Relaxed structures from a DFT study of EtOH adsorbed on 4H-SiC(0001), with one OH on each top Si atom

They can include metastable forms and reference structures, such as a clean host or a free molecule. Learned potentials proposed many of the starting structures, and made any amorphous part.

A slab (C50H30O13Si48), relaxed in r2SCAN+rVV10 with the first 36 atoms held:
141
Lattice="10.6518 0 0 -5.3259 9.2248 0 0 0 32" pbc="T T F"
H 0 0 5
H 5.326 0 5
H 2.663 1.538 5
H 7.989 1.538 5
H 0 3.075 5
H 5.326 3.075 5
H -2.663 4.613 5
H 2.663 4.613 5
H 0 6.15 5
H 5.326 6.15 5
H -2.663 7.688 5
H 2.663 7.688 5
C 0 0 6.098
C 5.326 0 6.098
C 2.663 1.537 6.098
C 7.989 1.537 6.098
C 0 3.075 6.098
C 5.326 3.075 6.098
C -2.663 4.612 6.098
C 2.663 4.612 6.098
C 0 6.15 6.098
C 5.326 6.15 6.098
C -2.663 7.687 6.098
C 2.663 7.687 6.098
Si 3.551 0 6.729
Si 8.877 0 6.729
Si 0.888 1.537 6.729
Si 6.213 1.537 6.729
Si -1.775 3.075 6.729
Si 3.551 3.075 6.729
Si 0.888 4.612 6.729
Si 6.213 4.612 6.729
Si -1.775 6.15 6.729
Si 3.551 6.15 6.729
Si -4.438 7.687 6.729
Si 0.888 7.687 6.729
C 3.55 0.001 8.617
C 8.877 0.001 8.615
C 0.887 1.538 8.618
C 6.214 1.535 8.616
C -1.775 3.076 8.618
C 3.551 3.075 8.615
C 0.887 4.611 8.617
C 6.215 4.611 8.617
C -1.775 6.151 8.618
C 3.551 6.151 8.616
C -4.437 7.687 8.617
C 0.887 7.685 8.617
Si 0.001 -0.001 9.245
Si 2.662 1.54 9.246
Si 7.99 1.538 9.245
Si 5.326 3.072 9.243
Si -2.661 4.614 9.249
Si 2.663 4.613 9.244
Si -0.001 6.147 9.249
Si 5.327 6.148 9.244
Si -2.662 7.689 9.247
Si 2.663 7.689 9.244
Si 0 9.222 9.246
Si -0.001 3.076 9.251
C 2.662 1.542 11.13
C 7.99 1.54 11.127
C -0.003 3.075 11.138
C 5.326 3.069 11.124
C -2.661 4.617 11.135
C 2.664 4.614 11.124
C -0.001 6.144 11.134
C 5.326 6.146 11.126
C -2.661 7.692 11.131
C 2.664 7.693 11.124
C -5.325 9.222 11.128
C -0.001 9.219 11.129
Si 1.776 0.006 11.765
Si 7.101 0.005 11.763
Si 4.438 1.53 11.761
Si 9.764 1.531 11.765
Si 1.775 3.082 11.766
Si 7.101 3.078 11.758
Si -0.889 4.611 11.784
Si 4.439 4.605 11.757
Si -3.551 6.157 11.763
Si 1.779 6.155 11.758
Si -0.885 7.68 11.77
Si 4.439 7.682 11.758
C 7.104 3.084 13.644
C 4.446 4.593 13.645
C 1.789 6.165 13.636
C 4.445 7.673 13.648
C 1.782 0.016 13.659
C 7.105 0.015 13.656
C 4.441 1.521 13.65
C 9.77 1.521 13.656
C 1.778 3.094 13.659
C -0.887 4.606 13.699
C -3.548 6.167 13.653
C -0.88 7.67 13.663
Si 2.675 1.558 14.264
Si 8 1.554 14.26
Si 0.01 3.055 14.276
Si 5.336 3.053 14.256
Si -2.671 4.626 14.268
Si 2.679 4.635 14.257
Si 0.033 6.145 14.295
Si 5.333 6.132 14.251
Si -2.649 7.704 14.265
Si 2.677 7.704 14.255
Si -5.314 9.204 14.264
Si 0.01 9.209 14.268
O 2.783 1.637 15.913
O 8.102 1.639 15.911
O 0.098 2.951 15.926
O 5.426 2.98 15.906
O 2.775 4.729 15.906
O 7.903 4.662 15.925
O 5.425 6.044 15.905
O 0.305 6.141 15.905
O -2.529 7.764 15.911
O 2.809 7.786 15.903
O -5.226 9.125 15.913
O 0.105 9.158 15.917
H 7.041 5.022 16.214
H 1.986 2.007 16.324
H 7.298 2.002 16.314
H -0.671 2.493 16.303
H 4.632 2.592 16.306
H 1.997 5.19 16.269
H 4.614 5.683 16.3
H 1.99 8.078 16.33
H 4.625 8.743 16.308
H -0.697 8.804 16.332
H -3.329 8.083 16.355
H -0.36 6.055 16.645
H -1.827 5.172 17.326
O -1.23 5.643 17.941
H 0.311 4.26 18.098
H 8.802 3.021 18.338
C -0.507 4.669 18.703
C -1.41 3.556 19.185
H -0.071 5.211 19.545
H -0.847 2.834 19.78
H -2.222 3.952 19.797

A slab (C50H30O13Si48), relaxed in r2SCAN+rVV10 with the first 36 atoms held:
141
Lattice="10.6518 0 0 -5.3259 9.2248 0 0 0 32" pbc="T T F"
H 0 0 5
H 5.326 0 5
H 2.663 1.538 5
H 7.989 1.538 5
H 0 3.075 5
H 5.326 3.075 5
H -2.663 4.613 5
H 2.663 4.613 5
H 0 6.15 5
H 5.326 6.15 5
H -2.663 7.688 5
H 2.663 7.688 5
C 0 0 6.098
C 5.326 0 6.098
C 2.663 1.537 6.098
C 7.989 1.537 6.098
C 0 3.075 6.098
C 5.326 3.075 6.098
C -2.663 4.612 6.098
C 2.663 4.612 6.098
C 0 6.15 6.098
C 5.326 6.15 6.098
C -2.663 7.687 6.098
C 2.663 7.687 6.098
Si 3.551 0 6.729
Si 8.877 0 6.729
Si 0.888 1.537 6.729
Si 6.213 1.537 6.729
Si -1.775 3.075 6.729
Si 3.551 3.075 6.729
Si 0.888 4.612 6.729
Si 6.213 4.612 6.729
Si -1.775 6.15 6.729
Si 3.551 6.15 6.729
Si -4.438 7.687 6.729
Si 0.888 7.687 6.729
C 3.551 0.001 8.615
C 8.877 0.001 8.618
C 0.887 1.537 8.618
C 6.215 1.536 8.617
C -1.775 3.076 8.617
C 3.551 3.076 8.616
C 0.887 4.61 8.618
C 6.215 4.612 8.617
C -1.775 6.151 8.617
C 3.551 6.151 8.615
C -4.438 7.688 8.618
C 0.888 7.684 8.617
Si -0.001 0 9.249
Si 2.663 1.538 9.243
Si 7.99 1.539 9.248
Si -0.001 3.073 9.25
Si 5.326 3.073 9.244
Si -2.662 4.614 9.247
Si 2.663 4.615 9.244
Si -0.001 6.146 9.248
Si 5.326 6.149 9.245
Si -2.663 7.689 9.245
Si 2.663 7.688 9.246
Si 0 9.222 9.244
C 2.664 1.54 11.123
C 7.991 1.542 11.133
C -0.001 3.071 11.135
C 5.326 3.07 11.125
C -2.661 4.617 11.132
C 2.664 4.618 11.125
C -0.001 6.143 11.134
C 5.327 6.147 11.127
C -2.663 7.693 11.128
C 2.663 7.689 11.129
C 0.001 9.219 11.125
C 5.324 9.223 11.134
Si 1.775 0.007 11.764
Si 7.101 0.004 11.761
Si -0.887 1.535 11.779
Si 4.439 1.53 11.757
Si 1.779 3.08 11.758
Si 7.1 3.081 11.761
Si -0.888 4.604 11.777
Si 4.439 4.607 11.758
Si -3.55 6.157 11.761
Si 1.775 6.154 11.766
Si -0.887 7.681 11.763
Si 4.438 7.682 11.764
C 7.106 0.012 13.648
C 4.446 1.52 13.645
C 1.79 3.09 13.636
C 4.446 4.598 13.647
C 1.78 0.018 13.656
C -0.882 1.529 13.683
C 7.103 3.091 13.65
C -0.886 4.594 13.682
C -3.545 6.169 13.652
C 1.779 6.163 13.66
C -0.883 7.672 13.655
C 4.443 7.673 13.656
Si 2.68 1.56 14.256
Si 7.992 1.554 14.269
Si 0.034 3.061 14.294
Si 5.334 3.056 14.255
Si -2.664 4.629 14.262
Si 2.679 4.627 14.258
Si 0.011 6.135 14.274
Si 5.337 6.133 14.256
Si -2.651 7.71 14.261
Si 2.674 7.706 14.264
Si -5.313 9.208 14.275
Si 0.013 9.207 14.257
O 2.779 1.644 15.905
O 7.994 1.616 15.914
O 0.306 3.023 15.902
O 5.414 2.972 15.908
O -2.656 4.728 15.923
O 2.818 4.708 15.904
O 5.443 6.047 15.908
O 0.126 6.093 15.924
O -2.55 7.782 15.912
O 2.783 7.789 15.913
O -5.204 9.108 15.922
O 0.108 9.143 15.908
H 7.192 5.178 16.244
H 7.129 1.901 16.256
H 1.988 2.076 16.277
H 4.599 2.609 16.293
H 2 4.994 16.339
H 4.647 5.665 16.311
H 1.98 8.143 16.324
H -3.345 8.165 16.317
H 4.643 8.746 16.326
H -0.697 8.788 16.315
H -0.687 5.835 16.381
H -0.363 3.116 16.634
H -2.062 3.671 17.419
O -1.264 3.451 17.926
H 0.334 1.338 18.261
H 8.532 1.595 18.291
C 9.158 2.334 18.798
C -0.155 1.734 19.153
H 0.495 2.485 19.606
H 8.635 2.684 19.694
H -0.283 0.917 19.865

A slab (C50H30O13Si48), relaxed in r2SCAN+rVV10 with the first 36 atoms held:
141
Lattice="10.6518 0 0 -5.3259 9.2248 0 0 0 32" pbc="T T F"
H 0 0 5
H 5.326 0 5
H 2.663 1.538 5
H 7.989 1.538 5
H 0 3.075 5
H 5.326 3.075 5
H -2.663 4.613 5
H 2.663 4.613 5
H 0 6.15 5
H 5.326 6.15 5
H -2.663 7.688 5
H 2.663 7.688 5
C 0 0 6.098
C 5.326 0 6.098
C 2.663 1.537 6.098
C 7.989 1.537 6.098
C 0 3.075 6.098
C 5.326 3.075 6.098
C -2.663 4.612 6.098
C 2.663 4.612 6.098
C 0 6.15 6.098
C 5.326 6.15 6.098
C -2.663 7.687 6.098
C 2.663 7.687 6.098
Si 3.551 0 6.729
Si 8.877 0 6.729
Si 0.888 1.537 6.729
Si 6.213 1.537 6.729
Si -1.775 3.075 6.729
Si 3.551 3.075 6.729
Si 0.888 4.612 6.729
Si 6.213 4.612 6.729
Si -1.775 6.15 6.729
Si 3.551 6.15 6.729
Si -4.438 7.687 6.729
Si 0.888 7.687 6.729
C 3.551 0.001 8.617
C 8.878 0.001 8.615
C 0.887 1.538 8.618
C 6.214 1.535 8.616
C -1.775 3.076 8.618
C 3.551 3.075 8.615
C 0.887 4.611 8.617
C 6.215 4.611 8.617
C -1.775 6.151 8.618
C 3.551 6.151 8.616
C -4.437 7.687 8.617
C 0.887 7.685 8.618
Si 0.001 -0.001 9.245
Si 2.663 1.54 9.245
Si 7.99 1.538 9.245
Si 5.326 3.072 9.243
Si -2.661 4.614 9.248
Si 2.663 4.613 9.244
Si -0.001 6.147 9.249
Si 5.327 6.148 9.244
Si -2.662 7.689 9.247
Si 2.663 7.689 9.244
Si 0 9.222 9.247
Si -0.001 3.076 9.25
C 2.662 1.543 11.128
C 7.99 1.54 11.127
C -0.002 3.075 11.137
C 5.326 3.069 11.123
C -2.661 4.617 11.134
C 2.664 4.615 11.124
C 0 6.144 11.135
C 5.327 6.146 11.126
C -2.66 7.692 11.132
C 2.664 7.693 11.125
C -5.325 9.222 11.128
C 0 9.218 11.131
Si 1.776 0.007 11.764
Si 7.101 0.005 11.764
Si 4.438 1.53 11.761
Si 9.765 1.531 11.765
Si 1.775 3.083 11.765
Si 7.101 3.077 11.758
Si -0.888 4.61 11.784
Si 4.439 4.605 11.756
Si -3.551 6.157 11.763
Si 1.779 6.155 11.759
Si -0.885 7.678 11.772
Si 4.439 7.682 11.759
C 4.441 1.52 13.649
C 7.103 3.083 13.643
C 4.447 4.594 13.645
C 1.788 6.166 13.638
C 4.445 7.673 13.649
C 1.782 0.017 13.655
C 7.106 0.015 13.657
C 9.77 1.521 13.657
C 1.779 3.095 13.657
C -0.888 4.602 13.697
C -3.547 6.168 13.654
C -0.879 7.667 13.668
Si 2.674 1.56 14.262
Si 8 1.555 14.262
Si 0.012 3.053 14.275
Si 5.336 3.052 14.256
Si 2.68 4.636 14.257
Si 7.979 4.624 14.264
Si 0.031 6.137 14.3
Si 5.333 6.131 14.252
Si -2.649 7.707 14.265
Si 2.677 7.703 14.257
Si -5.313 9.205 14.261
Si 0.01 9.208 14.267
O 2.777 1.639 15.912
O 8.105 1.642 15.911
O 0.12 2.967 15.923
O 5.425 2.978 15.906
O 2.791 4.721 15.904
O 7.903 4.665 15.92
O 5.425 6.044 15.907
O 0.288 6.13 15.912
O -2.565 7.794 15.916
O 2.809 7.783 15.904
O -5.216 9.124 15.912
O 0.097 9.158 15.918
H 7.059 5.06 16.215
H 1.992 2.041 16.318
H 7.302 2.002 16.319
H -0.638 2.523 16.335
H 4.627 2.595 16.303
H 2.007 5.15 16.29
H 4.617 5.671 16.298
H 1.987 8.062 16.335
H -3.363 8.189 16.303
H 4.637 8.745 16.312
H -0.716 8.81 16.317
H -0.298 5.78 16.64
H -1.698 4.732 17.338
O -1.026 5.129 17.924
H -2.459 6.608 18.172
H -0.19 7.616 18.371
C -1.676 6.106 18.749
C -0.643 7.1 19.22
H -2.144 5.599 19.601
H 0.15 6.595 19.773
H -1.1 7.845 19.873

A slab (C50H30O13Si48), relaxed in r2SCAN+rVV10 with the first 36 atoms held:
141
Lattice="10.6518 0 0 -5.3259 9.2248 0 0 0 32" pbc="T T F"
H 0 0 5
H 5.326 0 5
H 2.663 1.538 5
H 7.989 1.538 5
H 0 3.075 5
H 5.326 3.075 5
H -2.663 4.613 5
H 2.663 4.613 5
H 0 6.15 5
H 5.326 6.15 5
H -2.663 7.688 5
H 2.663 7.688 5
C 0 0 6.098
C 5.326 0 6.098
C 2.663 1.537 6.098
C 7.989 1.537 6.098
C 0 3.075 6.098
C 5.326 3.075 6.098
C -2.663 4.612 6.098
C 2.663 4.612 6.098
C 0 6.15 6.098
C 5.326 6.15 6.098
C -2.663 7.687 6.098
C 2.663 7.687 6.098
Si 3.551 0 6.729
Si 8.877 0 6.729
Si 0.888 1.537 6.729
Si 6.213 1.537 6.729
Si -1.775 3.075 6.729
Si 3.551 3.075 6.729
Si 0.888 4.612 6.729
Si 6.213 4.612 6.729
Si -1.775 6.15 6.729
Si 3.551 6.15 6.729
Si -4.438 7.687 6.729
Si 0.888 7.687 6.729
C 3.551 0.002 8.617
C 8.877 0.001 8.617
C 0.888 1.537 8.617
C 6.214 1.536 8.617
C -1.775 3.076 8.617
C 3.551 3.076 8.617
C 0.888 4.611 8.617
C 6.214 4.611 8.617
C -1.775 6.151 8.617
C 3.551 6.151 8.617
C -4.438 7.686 8.616
C 0.888 7.686 8.617
Si 2.663 1.54 9.246
Si 7.989 1.539 9.246
Si 0 3.074 9.246
Si 5.327 3.073 9.247
Si -2.663 4.613 9.247
Si 2.663 4.614 9.246
Si 0 6.148 9.247
Si 5.326 6.149 9.245
Si -2.662 7.689 9.245
Si 2.663 7.689 9.246
Si -5.326 9.223 9.245
Si 0 9.223 9.246
C 2.663 1.543 11.129
C 7.99 1.542 11.13
C 0.001 3.072 11.13
C 5.327 3.07 11.13
C -2.663 4.616 11.132
C 2.663 4.617 11.129
C 0 6.145 11.132
C 5.326 6.146 11.128
C -2.662 7.692 11.128
C 2.663 7.691 11.129
C 0 9.22 11.129
C 5.327 9.22 11.128
Si 1.776 0.007 11.762
Si 7.101 0.006 11.764
Si -0.885 1.532 11.763
Si 4.439 1.531 11.765
Si 1.776 3.082 11.765
Si 7.102 3.079 11.767
Si -0.887 4.605 11.768
Si 4.439 4.606 11.763
Si -3.551 6.157 11.76
Si 1.776 6.156 11.764
Si -0.887 7.681 11.765
Si 4.438 7.682 11.763
C 9.772 1.521 13.65
C -3.546 6.169 13.649
C 1.782 0.017 13.653
C 7.106 0.015 13.655
C 4.444 1.521 13.656
C 1.78 3.093 13.657
C 7.107 3.089 13.663
C -0.884 4.595 13.666
C 4.445 4.597 13.653
C 1.78 6.165 13.656
C -0.882 7.671 13.657
C 4.443 7.672 13.656
Si 2.675 1.558 14.265
Si 8.004 1.551 14.265
Si 0.012 3.051 14.273
Si 5.336 3.056 14.272
Si -2.656 4.633 14.256
Si 2.677 4.632 14.265
Si 0.013 6.132 14.267
Si 5.337 6.132 14.257
Si -2.651 7.709 14.262
Si 2.674 7.706 14.267
Si -5.313 9.208 14.263
Si 0.013 9.207 14.265
O 2.776 1.629 15.914
O 8.185 1.586 15.897
O 0.126 2.982 15.92
O 5.426 2.996 15.916
O 2.788 4.707 15.913
O -2.615 4.757 15.917
O 0.127 6.066 15.916
O 5.454 6.055 15.908
O -2.559 7.782 15.912
O 2.777 7.77 15.914
O -5.192 9.136 15.91
O 0.123 9.136 15.913
H 7.237 5.215 16.238
H 1.979 2.002 16.323
H 4.629 2.633 16.33
H 1.993 5.07 16.332
H -0.674 5.732 16.345
H 4.665 5.674 16.325
H 1.975 8.122 16.331
H -3.351 8.174 16.314
H -0.681 8.793 16.334
H 4.646 8.833 16.341
H -0.621 2.552 16.368
H 7.447 1.844 16.466
H 8.206 3.646 17.399
O 8.248 3.087 18.192
H 6.217 4.947 18.329
H 5.733 3.43 19.093
C 6.379 4.303 19.197
C 7.832 3.877 19.3
H -2.172 4.758 19.405
H 6.076 4.859 20.087
H 7.984 3.256 20.184
